Relaxed structures from a DFT study of RuH(PF3)2 adsorbed on Al-terminated RuAl(100)

They can include metastable forms and reference structures, such as a clean host or a free molecule. Learned potentials proposed many of the starting structures, and made any amorphous part.

A slab (Al48F6HP2Ru37), relaxed in rev-vdW-DF2 with the first 48 atoms held:
94
Lattice="10.7907 0 0 -4.1503 9.9606 0 0 0 27.5" pbc="T T F"
Al 0 0 6
Al 4.15 0.83 6
Al 8.3 1.66 6
Al 1.66 2.49 6
Al 5.81 3.32 6
Al -0.83 4.15 6
Al 3.32 4.98 6
Al 7.471 5.81 6
Al 0.83 6.64 6
Al 4.98 7.471 6
Al -1.66 8.3 6
Al 2.49 9.131 6
Ru 2.075 0.415 7.496
Ru 6.225 1.245 7.496
Ru -0.415 2.075 7.496
Ru 3.735 2.905 7.496
Ru 7.886 3.735 7.496
Ru 1.245 4.565 7.496
Ru 5.395 5.395 7.496
Ru -1.245 6.225 7.496
Ru 2.905 7.056 7.496
Ru 7.055 7.886 7.496
Ru 0.415 8.716 7.496
Ru 4.565 9.546 7.496
Al 0 0 8.993
Al 4.15 0.83 8.993
Al 8.3 1.66 8.993
Al 1.66 2.49 8.993
Al 5.81 3.32 8.993
Al -0.83 4.15 8.993
Al 3.32 4.98 8.993
Al 7.471 5.81 8.993
Al 0.83 6.64 8.993
Al 4.98 7.471 8.993
Al -1.66 8.3 8.993
Al 2.49 9.131 8.993
Ru 2.075 0.415 10.489
Ru 6.225 1.245 10.489
Ru -0.415 2.075 10.489
Ru 3.735 2.905 10.489
Ru 7.886 3.735 10.489
Ru 1.245 4.565 10.489
Ru 5.395 5.395 10.489
Ru -1.245 6.225 10.489
Ru 2.905 7.056 10.489
Ru 7.055 7.886 10.489
Ru 0.415 8.716 10.489
Ru 4.565 9.546 10.489
Al 0 0.016 11.978
Al 4.144 0.838 11.975
Al 8.304 1.656 11.973
Al 1.664 2.473 11.981
Al 5.806 3.324 11.976
Al -0.824 4.141 11.979
Al 3.334 4.984 11.982
Al 7.456 5.814 11.979
Al 0.842 6.642 11.978
Al 4.966 7.463 11.981
Al -1.665 8.309 11.98
Al 2.494 9.128 11.975
Ru -1.246 6.228 13.431
Ru 6.227 1.248 13.539
Ru 3.741 2.906 13.545
Ru 7.9 3.743 13.489
Ru 1.24 4.559 13.493
Ru 7.053 7.898 13.496
Ru 0.405 8.718 13.491
Ru 4.558 9.545 13.534
Ru 2.079 0.382 13.566
Ru -0.417 2.098 13.553
Ru 5.42 5.401 13.568
Ru 2.88 7.046 13.564
Al 4.151 0.809 14.804
Al 8.305 1.681 14.796
Al 1.659 2.492 14.798
Al 5.838 3.333 14.806
Al 3.31 4.981 14.809
Al 4.988 7.471 14.806
Al 2.463 9.119 14.801
Al 6.637 9.957 14.803
Al 7.533 5.837 14.889
Al 0.763 6.634 14.887
Al -0.834 4.187 14.978
Al -1.651 8.241 14.963
Ru -1.236 6.175 16.474
H -1.578 7.871 16.741
F 7.133 4.076 17.557
F 1.808 5.179 17.572
P 7.973 5.447 17.797
P 0.507 6.126 17.796
F 6.678 6.342 18.11
F 1.359 7.457 18.084
F 8.307 5.114 19.312
F 0.328 5.721 19.32

A slab (Al48F6HP2Ru37), relaxed in rev-vdW-DF2 with the first 48 atoms held:
94
Lattice="10.7907 0 0 -4.1503 9.9606 0 0 0 27.5" pbc="T T F"
Al 0 0 6
Al 4.15 0.83 6
Al 8.3 1.66 6
Al 1.66 2.49 6
Al 5.81 3.32 6
Al -0.83 4.15 6
Al 3.32 4.98 6
Al 7.471 5.81 6
Al 0.83 6.64 6
Al 4.98 7.471 6
Al -1.66 8.3 6
Al 2.49 9.131 6
Ru 2.075 0.415 7.496
Ru 6.225 1.245 7.496
Ru -0.415 2.075 7.496
Ru 3.735 2.905 7.496
Ru 7.886 3.735 7.496
Ru 1.245 4.565 7.496
Ru 5.395 5.395 7.496
Ru -1.245 6.225 7.496
Ru 2.905 7.056 7.496
Ru 7.055 7.886 7.496
Ru 0.415 8.716 7.496
Ru 4.565 9.546 7.496
Al 0 0 8.993
Al 4.15 0.83 8.993
Al 8.3 1.66 8.993
Al 1.66 2.49 8.993
Al 5.81 3.32 8.993
Al -0.83 4.15 8.993
Al 3.32 4.98 8.993
Al 7.471 5.81 8.993
Al 0.83 6.64 8.993
Al 4.98 7.471 8.993
Al -1.66 8.3 8.993
Al 2.49 9.131 8.993
Ru 2.075 0.415 10.489
Ru 6.225 1.245 10.489
Ru -0.415 2.075 10.489
Ru 3.735 2.905 10.489
Ru 7.886 3.735 10.489
Ru 1.245 4.565 10.489
Ru 5.395 5.395 10.489
Ru -1.245 6.225 10.489
Ru 2.905 7.056 10.489
Ru 7.055 7.886 10.489
Ru 0.415 8.716 10.489
Ru 4.565 9.546 10.489
Al 4.146 0.834 11.976
Al 8.306 1.651 11.979
Al 1.674 2.494 11.982
Al 5.796 3.324 11.979
Al -0.818 4.152 11.978
Al 3.306 4.973 11.981
Al 7.465 5.819 11.98
Al 0.834 6.637 11.975
Al 4.98 7.486 11.978
Al -1.666 8.308 11.975
Al 2.494 9.127 11.973
Al 6.644 9.943 11.981
Ru 7.885 3.738 13.432
Ru 2.081 0.416 13.544
Ru 6.239 1.253 13.49
Ru -0.42 2.069 13.493
Ru 5.393 5.408 13.497
Ru -1.255 6.228 13.491
Ru 2.898 7.055 13.534
Ru 0.416 8.719 13.539
Ru 3.76 2.911 13.568
Ru 1.22 4.556 13.564
Ru 7.059 7.853 13.565
Ru 4.563 9.569 13.553
Al -0.002 0.002 14.798
Al 4.177 0.843 14.806
Al 1.65 2.49 14.809
Al 3.328 4.981 14.806
Al 0.803 6.629 14.801
Al 4.977 7.466 14.802
Al -1.66 8.28 14.804
Al 2.494 9.152 14.796
Al 5.873 3.347 14.889
Al -0.897 4.144 14.888
Al 8.297 1.698 14.978
Al 7.479 5.752 14.962
Ru 7.894 3.687 16.474
H 7.557 5.383 16.741
F 5.484 1.591 17.581
F 0.141 2.675 17.575
P 6.307 2.974 17.799
P -1.153 3.631 17.797
F 5.001 3.864 18.082
F -0.293 4.957 18.082
F 6.63 2.679 19.324
F -1.335 3.23 19.321

A slab (Al48F6HP2Ru37), relaxed in rev-vdW-DF2 with the first 48 atoms held:
94
Lattice="10.7907 0 0 -4.1503 9.9606 0 0 0 27.5" pbc="T T F"
Al 0 0 6
Al 4.15 0.83 6
Al 8.3 1.66 6
Al 1.66 2.49 6
Al 5.81 3.32 6
Al -0.83 4.15 6
Al 3.32 4.98 6
Al 7.471 5.81 6
Al 0.83 6.64 6
Al 4.98 7.471 6
Al -1.66 8.3 6
Al 2.49 9.131 6
Ru 2.075 0.415 7.496
Ru 6.225 1.245 7.496
Ru -0.415 2.075 7.496
Ru 3.735 2.905 7.496
Ru 7.886 3.735 7.496
Ru 1.245 4.565 7.496
Ru 5.395 5.395 7.496
Ru -1.245 6.225 7.496
Ru 2.905 7.056 7.496
Ru 7.055 7.886 7.496
Ru 0.415 8.716 7.496
Ru 4.565 9.546 7.496
Al 0 0 8.993
Al 4.15 0.83 8.993
Al 8.3 1.66 8.993
Al 1.66 2.49 8.993
Al 5.81 3.32 8.993
Al -0.83 4.15 8.993
Al 3.32 4.98 8.993
Al 7.471 5.81 8.993
Al 0.83 6.64 8.993
Al 4.98 7.471 8.993
Al -1.66 8.3 8.993
Al 2.49 9.131 8.993
Ru 2.075 0.415 10.489
Ru 6.225 1.245 10.489
Ru -0.415 2.075 10.489
Ru 3.735 2.905 10.489
Ru 7.886 3.735 10.489
Ru 1.245 4.565 10.489
Ru 5.395 5.395 10.489
Ru -1.245 6.225 10.489
Ru 2.905 7.056 10.489
Ru 7.055 7.886 10.489
Ru 0.415 8.716 10.489
Ru 4.565 9.546 10.489
Al 4.146 0.834 11.976
Al 8.306 1.65 11.979
Al 1.674 2.494 11.982
Al 5.796 3.324 11.979
Al -0.818 4.152 11.978
Al 3.306 4.973 11.981
Al 7.465 5.819 11.98
Al 0.834 6.637 11.975
Al 4.98 7.486 11.978
Al -1.666 8.309 11.975
Al 2.494 9.126 11.973
Al 6.644 9.944 11.981
Ru 7.886 3.738 13.431
Ru 2.08 0.416 13.544
Ru 6.239 1.253 13.49
Ru -0.421 2.069 13.493
Ru 5.393 5.408 13.496
Ru -1.255 6.228 13.491
Ru 2.898 7.055 13.534
Ru 0.416 8.719 13.538
Ru 3.759 2.911 13.568
Ru 1.22 4.556 13.565
Ru 7.059 7.854 13.565
Ru 4.563 9.569 13.553
Al -0.002 0.003 14.797
Al 4.176 0.842 14.806
Al 1.649 2.49 14.809
Al 3.328 4.981 14.806
Al 0.803 6.629 14.801
Al 4.977 7.466 14.803
Al -1.66 8.28 14.803
Al 2.494 9.151 14.796
Al 5.873 3.345 14.887
Al -0.897 4.146 14.889
Al 8.295 1.698 14.978
Al 7.479 5.752 14.962
Ru 7.891 3.687 16.474
H 7.578 5.388 16.741
F 0.131 2.624 17.547
F 5.45 1.642 17.606
P 6.282 3.022 17.798
P -1.16 3.579 17.797
F 4.98 3.933 18.041
F -0.293 4.889 18.128
F 6.582 2.768 19.335
F 9.442 3.127 19.306

A slab (Al48F6HP2Ru37), relaxed in rev-vdW-DF2 with the first 48 atoms held:
94
Lattice="10.7907 0 0 -4.1503 9.9606 0 0 0 27.5" pbc="T T F"
Al 0 0 6
Al 4.15 0.83 6
Al 8.3 1.66 6
Al 1.66 2.49 6
Al 5.81 3.32 6
Al -0.83 4.15 6
Al 3.32 4.98 6
Al 7.471 5.81 6
Al 0.83 6.64 6
Al 4.98 7.471 6
Al -1.66 8.3 6
Al 2.49 9.131 6
Ru 2.075 0.415 7.496
Ru 6.225 1.245 7.496
Ru -0.415 2.075 7.496
Ru 3.735 2.905 7.496
Ru 7.886 3.735 7.496
Ru 1.245 4.565 7.496
Ru 5.395 5.395 7.496
Ru -1.245 6.225 7.496
Ru 2.905 7.056 7.496
Ru 7.055 7.886 7.496
Ru 0.415 8.716 7.496
Ru 4.565 9.546 7.496
Al 0 0 8.993
Al 4.15 0.83 8.993
Al 8.3 1.66 8.993
Al 1.66 2.49 8.993
Al 5.81 3.32 8.993
Al -0.83 4.15 8.993
Al 3.32 4.98 8.993
Al 7.471 5.81 8.993
Al 0.83 6.64 8.993
Al 4.98 7.471 8.993
Al -1.66 8.3 8.993
Al 2.49 9.131 8.993
Ru 2.075 0.415 10.489
Ru 6.225 1.245 10.489
Ru -0.415 2.075 10.489
Ru 3.735 2.905 10.489
Ru 7.886 3.735 10.489
Ru 1.245 4.565 10.489
Ru 5.395 5.395 10.489
Ru -1.245 6.225 10.489
Ru 2.905 7.056 10.489
Ru 7.055 7.886 10.489
Ru 0.415 8.716 10.489
Ru 4.565 9.546 10.489
Al 4.141 0.833 11.975
Al 8.304 1.648 11.978
Al 1.677 2.493 11.981
Al 5.8 3.322 11.98
Al -0.819 4.149 11.979
Al 3.305 4.975 11.978
Al 7.461 5.822 11.979
Al 0.835 6.638 11.973
Al 4.982 7.487 11.981
Al -1.665 8.303 11.976
Al 2.494 9.128 11.975
Al 6.642 9.946 11.982
Ru 7.883 3.735 13.431
Ru 2.076 0.41 13.544
Ru 6.219 1.254 13.491
Ru -0.411 2.082 13.493
Ru 5.383 5.393 13.496
Ru -1.247 6.209 13.49
Ru 2.903 7.063 13.534
Ru 0.413 8.713 13.539
Ru 3.767 2.914 13.565
Ru 1.223 4.559 13.553
Ru 7.059 7.861 13.568
Ru 4.564 9.572 13.565
Al -0.004 0.01 14.809
Al 4.169 0.837 14.803
Al 1.658 2.491 14.797
Al 3.323 4.985 14.803
Al 0.813 6.629 14.796
Al 4.982 7.463 14.806
Al -1.661 8.271 14.806
Al 2.491 9.16 14.801
Al 8.28 1.724 14.888
Al 7.47 5.743 14.888
Al 5.868 3.335 14.963
Al -0.866 4.14 14.978
Ru 7.934 3.748 16.474
H 6.24 3.398 16.741
F 10.052 1.342 17.562
F -1.866 6.784 17.583
P 8.674 2.17 17.797
P 7.967 5.489 17.797
F 7.787 0.866 18.102
F 6.638 6.349 18.069
F 8.995 2.502 19.315
F 8.352 5.309 19.325
